Relaxed structures from a DFT study of O2 on S's site in free-standing monolayer GaS

They can include metastable forms and reference structures, such as a clean host or a free molecule. Learned potentials proposed many of the starting structures, and made any amorphous part.

A slab (Ga72O2S71), relaxed in rev-vdW-DF2:
145
Lattice="21.6599 0 0 -10.83 18.7581 0 0 0 21" pbc="T T F"
S 17.941 2.012 7.948
S -1.797 5.342 7.944
S 0.051 2.055 7.98
S 3.613 2.085 8.208
S 1.803 5.222 8.212
S 5.42 5.212 8.24
S 3.618 8.337 8.24
S 0.006 8.35 8.241
S -1.806 11.473 8.238
S 1.808 11.467 8.242
S -3.612 14.589 8.248
S -0.001 14.59 8.25
S 3.608 14.585 8.242
S 7.224 14.583 8.24
S 10.831 14.584 8.239
S -9.024 17.713 8.208
S -5.408 17.712 8.221
S -1.805 17.718 8.248
S 1.797 17.712 8.238
S 5.407 17.704 8.241
S 9.014 17.711 8.211
S 7.217 2.087 8.252
S 10.83 2.086 8.26
S 14.44 2.086 8.262
S 9.032 5.209 8.265
S 12.645 5.208 8.256
S 16.272 5.195 8.285
S -3.611 8.336 8.262
S 7.227 8.335 8.262
S 10.837 8.333 8.269
S 14.447 8.33 8.256
S -5.416 11.462 8.26
S 5.42 11.46 8.259
S 9.03 11.458 8.261
S 12.639 11.458 8.264
S -7.224 14.591 8.252
Ga 19.813 3.152 8.71
Ga -0.01 0.05 9.231
Ga 1.756 3.109 9.231
Ga 18.047 0.054 9.268
Ga 5.401 3.127 9.327
Ga 16.322 3.075 9.308
Ga -3.525 6.211 9.308
Ga -0.05 6.228 9.268
Ga 3.608 6.25 9.321
Ga 7.221 6.249 9.348
Ga 14.452 6.246 9.349
Ga -1.804 9.39 9.33
Ga 1.812 9.382 9.33
Ga 5.417 9.374 9.347
Ga -3.607 12.506 9.342
Ga -0.001 12.504 9.337
Ga 3.609 12.506 9.34
Ga 7.225 12.506 9.347
Ga 10.834 12.506 9.347
Ga -9.032 15.644 9.327
Ga -5.415 15.637 9.333
Ga -1.807 15.633 9.34
Ga 1.806 15.633 9.337
Ga 5.415 15.624 9.329
Ga 9.026 15.635 9.321
Ga -7.217 18.756 9.3
Ga -3.615 18.755 9.333
Ga 0.001 18.756 9.342
Ga 3.601 18.752 9.33
Ga 9.023 3.122 9.351
Ga 12.641 3.125 9.352
Ga 10.842 6.246 9.356
Ga -5.411 9.374 9.351
Ga 9.031 9.376 9.356
Ga 12.647 9.372 9.356
Ga -7.217 12.509 9.351
O 19.496 3.347 10.462
Ga -0.011 0.204 11.694
Ga 1.623 3.033 11.694
Ga 3.599 0.006 11.757
Ga 7.205 0 11.793
Ga 10.832 -0.001 11.803
Ga 18.06 0.054 11.751
Ga 5.354 3.124 11.787
Ga 9.011 3.121 11.811
Ga 12.656 3.124 11.809
Ga 16.37 3.073 11.783
Ga -3.5 6.17 11.783
Ga -0.044 6.216 11.751
Ga 3.586 6.212 11.779
Ga 7.213 6.243 11.809
Ga 10.843 6.244 11.818
Ga 14.463 6.24 11.803
Ga -5.402 9.362 11.809
Ga -1.802 9.379 11.785
Ga 1.81 9.372 11.784
Ga 5.409 9.364 11.808
Ga 9.029 9.377 11.816
Ga 12.649 9.373 11.817
Ga -7.222 12.52 11.811
Ga -3.608 12.505 11.803
Ga 0 12.501 11.798
Ga 3.61 12.505 11.8
Ga 7.23 12.518 11.808
Ga 10.834 12.516 11.808
Ga -5.423 15.644 11.793
Ga -1.809 15.634 11.8
Ga 1.809 15.634 11.798
Ga 5.423 15.63 11.784
Ga -9.054 15.686 11.787
Ga 9.048 15.673 11.779
Ga 3.612 18.755 11.785
Ga -1.682 3.057 12.167
O -0.015 2.093 12.292
S 3.486 2.088 12.824
S 1.744 5.119 12.801
S 16.303 5.177 12.832
S 0.006 8.308 12.843
S 5.443 17.725 12.843
S -9.09 17.821 12.824
S 9.074 17.814 12.802
S 7.174 2.085 12.88
S 10.833 2.083 12.894
S 14.491 2.083 12.86
S 5.391 5.198 12.888
S 9.022 5.206 12.901
S 12.657 5.204 12.907
S -3.584 8.293 12.86
S 3.593 8.3 12.881
S 7.217 8.329 12.901
S 10.837 8.333 12.905
S 14.457 8.321 12.907
S -5.412 11.462 12.894
S -1.803 11.458 12.893
S 1.806 11.454 12.887
S 5.417 11.462 12.889
S 9.03 11.469 12.901
S 12.638 11.468 12.901
S -7.244 14.629 12.88
S -3.62 14.595 12.888
S 0.001 14.589 12.886
S 3.619 14.593 12.887
S 7.244 14.623 12.881
S 10.829 14.616 12.887
S -5.44 17.73 12.881
S -1.815 17.721 12.888
S 1.811 17.717 12.893
S 18.088 2.013 13.052
S -1.725 5.214 13.056

A slab (Ga72O2S71, charge -1, net moment 1 μB), relaxed in rev-vdW-DF2:
145
Lattice="21.6599 0 0 -10.83 18.7581 0 0 0 21" pbc="T T F"
S 17.949 2.017 7.947
S -1.798 5.332 7.946
S 0.046 2.058 8.022
S 3.616 2.077 8.173
S 7.217 2.087 8.227
S 10.83 2.085 8.232
S 14.437 2.084 8.235
S 1.795 5.235 8.176
S 5.417 5.211 8.209
S 9.029 5.21 8.233
S 12.645 5.209 8.226
S -3.611 8.34 8.235
S 0.004 8.348 8.225
S 3.616 8.337 8.216
S 7.224 8.336 8.231
S 10.836 8.334 8.237
S 14.447 8.33 8.226
S -5.415 11.463 8.232
S -1.806 11.473 8.213
S 1.807 11.468 8.217
S 5.418 11.462 8.231
S 9.028 11.46 8.231
S 12.638 11.46 8.233
S -7.224 14.591 8.228
S -3.61 14.589 8.222
S -0.001 14.59 8.224
S 3.607 14.586 8.217
S 7.223 14.585 8.217
S 10.831 14.588 8.21
S -9.015 17.715 8.173
S -5.408 17.712 8.201
S -1.804 17.717 8.222
S 1.796 17.713 8.213
S 5.408 17.707 8.225
S 8.999 17.712 8.176
S 16.272 5.195 8.263
Ga 19.814 3.151 8.752
Ga -0.011 0.02 9.246
Ga 1.782 3.126 9.246
Ga 3.608 0.001 9.276
Ga 18.053 0.054 9.259
Ga 5.391 3.123 9.303
Ga 9.022 3.122 9.325
Ga 12.641 3.125 9.326
Ga 16.318 3.075 9.295
Ga -3.528 6.215 9.295
Ga -0.046 6.223 9.259
Ga 3.598 6.243 9.297
Ga 7.215 6.247 9.315
Ga 10.84 6.245 9.324
Ga 14.453 6.245 9.32
Ga -5.41 9.375 9.326
Ga -1.806 9.389 9.308
Ga 1.812 9.381 9.308
Ga 5.413 9.375 9.322
Ga 9.029 9.377 9.325
Ga 12.646 9.374 9.324
Ga -7.218 12.51 9.325
Ga -3.608 12.506 9.316
Ga -0.002 12.504 9.312
Ga 3.609 12.506 9.314
Ga 7.223 12.509 9.322
Ga 10.833 12.512 9.315
Ga -5.416 15.638 9.309
Ga -1.808 15.633 9.314
Ga 1.805 15.634 9.312
Ga 5.417 15.625 9.308
Ga 9.027 15.647 9.297
Ga -9.034 15.655 9.303
Ga -3.616 18.756 9.309
Ga 0 18.756 9.315
Ga 3.601 18.754 9.307
O 19.44 3.372 10.492
Ga 3.593 0.01 11.739
Ga 18.066 0.061 11.746
Ga -0.005 0.219 11.714
Ga 1.613 3.021 11.713
Ga -0.046 6.208 11.746
Ga 7.207 0.004 11.769
Ga 10.831 0 11.777
Ga 14.44 0.002 11.764
Ga 5.354 3.114 11.765
Ga 9.013 3.116 11.786
Ga 12.653 3.118 11.784
Ga 16.363 3.066 11.769
Ga -3.498 6.18 11.769
Ga 3.573 6.215 11.757
Ga 7.208 6.242 11.776
Ga 10.84 6.245 11.786
Ga 14.461 6.24 11.774
Ga -5.399 9.368 11.784
Ga -1.806 9.378 11.764
Ga 1.811 9.372 11.763
Ga 5.405 9.369 11.784
Ga 9.028 9.377 11.785
Ga 12.647 9.374 11.786
Ga -7.217 12.521 11.786
Ga -3.609 12.505 11.777
Ga 0 12.502 11.774
Ga 3.61 12.505 11.775
Ga 7.224 12.519 11.784
Ga 10.834 12.521 11.776
Ga -5.425 15.641 11.769
Ga -1.809 15.634 11.775
Ga 1.808 15.633 11.774
Ga 5.424 15.629 11.763
Ga -9.045 15.691 11.765
Ga 9.039 15.682 11.757
Ga -1.689 3.06 12.193
O -0.028 2.101 12.322
S 3.512 2.086 12.816
S 14.475 2.083 12.844
S 1.752 5.132 12.796
S 16.295 5.182 12.806
S -3.591 8.307 12.844
S 0.005 8.316 12.821
S 5.436 17.722 12.821
S -9.075 17.8 12.816
S 9.067 17.801 12.796
S 7.186 2.084 12.859
S 10.832 2.081 12.87
S 5.39 5.199 12.853
S 9.021 5.207 12.868
S 12.652 5.204 12.875
S 3.597 8.312 12.86
S 7.218 8.329 12.868
S 10.835 8.334 12.875
S 14.454 8.325 12.875
S -5.411 11.463 12.87
S -1.803 11.462 12.868
S 1.806 11.457 12.863
S 5.415 11.463 12.867
S 9.031 11.468 12.869
S 12.636 11.468 12.868
S -7.237 14.619 12.859
S -3.617 14.594 12.862
S 0 14.59 12.862
S 3.616 14.592 12.863
S 7.235 14.614 12.86
S 10.828 14.617 12.854
S -5.435 17.728 12.852
S -1.813 17.72 12.862
S 1.808 17.715 12.868
S 18.051 2.012 13.052
S -1.742 5.246 13.054

A slab (Ga72O2S71, charge -2), relaxed in rev-vdW-DF2:
145
Lattice="21.6599 0 0 -10.83 18.7581 0 0 0 21" pbc="T T F"
S 17.942 2.022 7.948
S -1.807 5.336 7.945
S 0.013 2.078 8.138
S 1.788 5.296 8.074
S 8.945 17.688 8.079
S 3.6 2.063 8.215
S 7.206 2.08 8.24
S 10.818 2.08 8.212
S 14.421 2.083 8.2
S 5.401 5.191 8.227
S 9.014 5.208 8.219
S 12.629 5.213 8.198
S 16.262 5.201 8.24
S 3.618 8.34 8.211
S 7.215 8.335 8.223
S 10.824 8.341 8.218
S 14.435 8.341 8.198
S -3.619 8.354 8.2
S -0.006 8.356 8.215
S -5.418 11.477 8.213
S -1.807 11.479 8.203
S 1.807 11.47 8.203
S 5.418 11.462 8.227
S 9.024 11.469 8.224
S 12.632 11.474 8.22
S -7.224 14.605 8.241
S -3.613 14.597 8.226
S -0.002 14.591 8.218
S 3.606 14.585 8.204
S 7.222 14.583 8.214
S 10.839 14.612 8.229
S -9.013 17.736 8.22
S -1.812 17.715 8.225
S 1.791 17.71 8.204
S 5.395 17.711 8.216
S -5.431 17.725 8.264
Ga 19.788 3.167 8.821
Ga 18.073 0.04 9.242
Ga -0.024 6.211 9.239
Ga 14.429 0.003 9.292
Ga 5.364 3.099 9.337
Ga 9.011 3.118 9.314
Ga 12.632 3.123 9.293
Ga 16.308 3.073 9.272
Ga 1.79 3.21 9.335
Ga -3.532 6.225 9.271
Ga 3.552 6.226 9.28
Ga 7.195 6.24 9.309
Ga 10.825 6.248 9.3
Ga 14.443 6.251 9.289
Ga -5.414 9.383 9.294
Ga -1.813 9.388 9.291
Ga 1.808 9.378 9.294
Ga 5.403 9.374 9.316
Ga 9.017 9.384 9.311
Ga 12.636 9.386 9.301
Ga -7.22 12.523 9.315
Ga -3.609 12.511 9.306
Ga 0.001 12.502 9.3
Ga 3.607 12.507 9.305
Ga 7.219 12.518 9.318
Ga 10.828 12.533 9.311
Ga -5.419 15.645 9.333
Ga -1.808 15.633 9.314
Ga 1.809 15.632 9.301
Ga 5.417 15.63 9.296
Ga -9.027 15.689 9.339
Ga 9.02 15.694 9.284
Ga 10.75 18.736 9.337
Ga -3.624 18.754 9.332
Ga -0.004 18.754 9.306
Ga 3.563 0.029 9.382
O 19.241 3.482 10.511
Ga 14.456 0.005 11.747
Ga 18.13 0.07 11.74
Ga 16.309 3.071 11.734
Ga -0.022 6.145 11.738
Ga 3.508 6.134 11.746
Ga -3.53 6.223 11.734
Ga 14.444 6.25 11.741
Ga -1.801 9.362 11.746
Ga 1.811 9.356 11.747
Ga 5.438 15.638 11.749
Ga 9.076 15.778 11.749
Ga 0.211 0.424 11.778
Ga 1.547 2.726 11.777
Ga 5.368 3.082 11.802
Ga 9.023 3.111 11.772
Ga 12.64 3.12 11.75
Ga 7.188 6.237 11.766
Ga 10.825 6.248 11.76
Ga -5.406 9.378 11.75
Ga 5.393 9.353 11.775
Ga 9.014 9.385 11.771
Ga 12.636 9.385 11.761
Ga -7.207 12.515 11.773
Ga -3.596 12.494 11.768
Ga 0.012 12.491 11.761
Ga 3.614 12.502 11.766
Ga 7.231 12.537 11.777
Ga 10.828 12.541 11.768
Ga -5.404 15.627 11.792
Ga -1.793 15.624 11.775
Ga 1.824 15.628 11.762
Ga -9.01 15.694 11.805
Ga -3.601 18.751 11.791
Ga 0.016 18.752 11.768
Ga 3.597 0.009 11.857
Ga 19.779 3.17 12.226
O -0.309 2.26 12.501
S 14.437 2.089 12.828
S 1.73 5.037 12.793
S 5.382 5.201 12.842
S 9.018 5.21 12.85
S 12.639 5.21 12.842
S 16.269 5.197 12.767
S -3.615 8.337 12.828
S 0.009 8.295 12.79
S 3.586 8.278 12.83
S 10.828 8.338 12.849
S 14.443 8.334 12.843
S 7.258 14.639 12.833
S 10.822 14.622 12.845
S 5.454 17.728 12.793
S 9.135 17.866 12.796
S 3.646 2.067 12.95
S 7.243 2.078 12.872
S 10.844 2.081 12.854
S 7.215 8.329 12.86
S -1.789 11.448 12.852
S 1.814 11.447 12.85
S -5.405 11.453 12.855
S 5.418 11.461 12.853
S 9.029 11.471 12.861
S 12.633 11.469 12.851
S -7.203 14.573 12.875
S -3.585 14.57 12.868
S 0.021 14.577 12.851
S 3.628 14.589 12.851
S -8.994 17.698 12.947
S -5.372 17.691 12.889
S -1.776 17.705 12.868
S 1.826 17.709 12.852
S 17.925 2.02 13.054
S -1.811 5.35 13.055
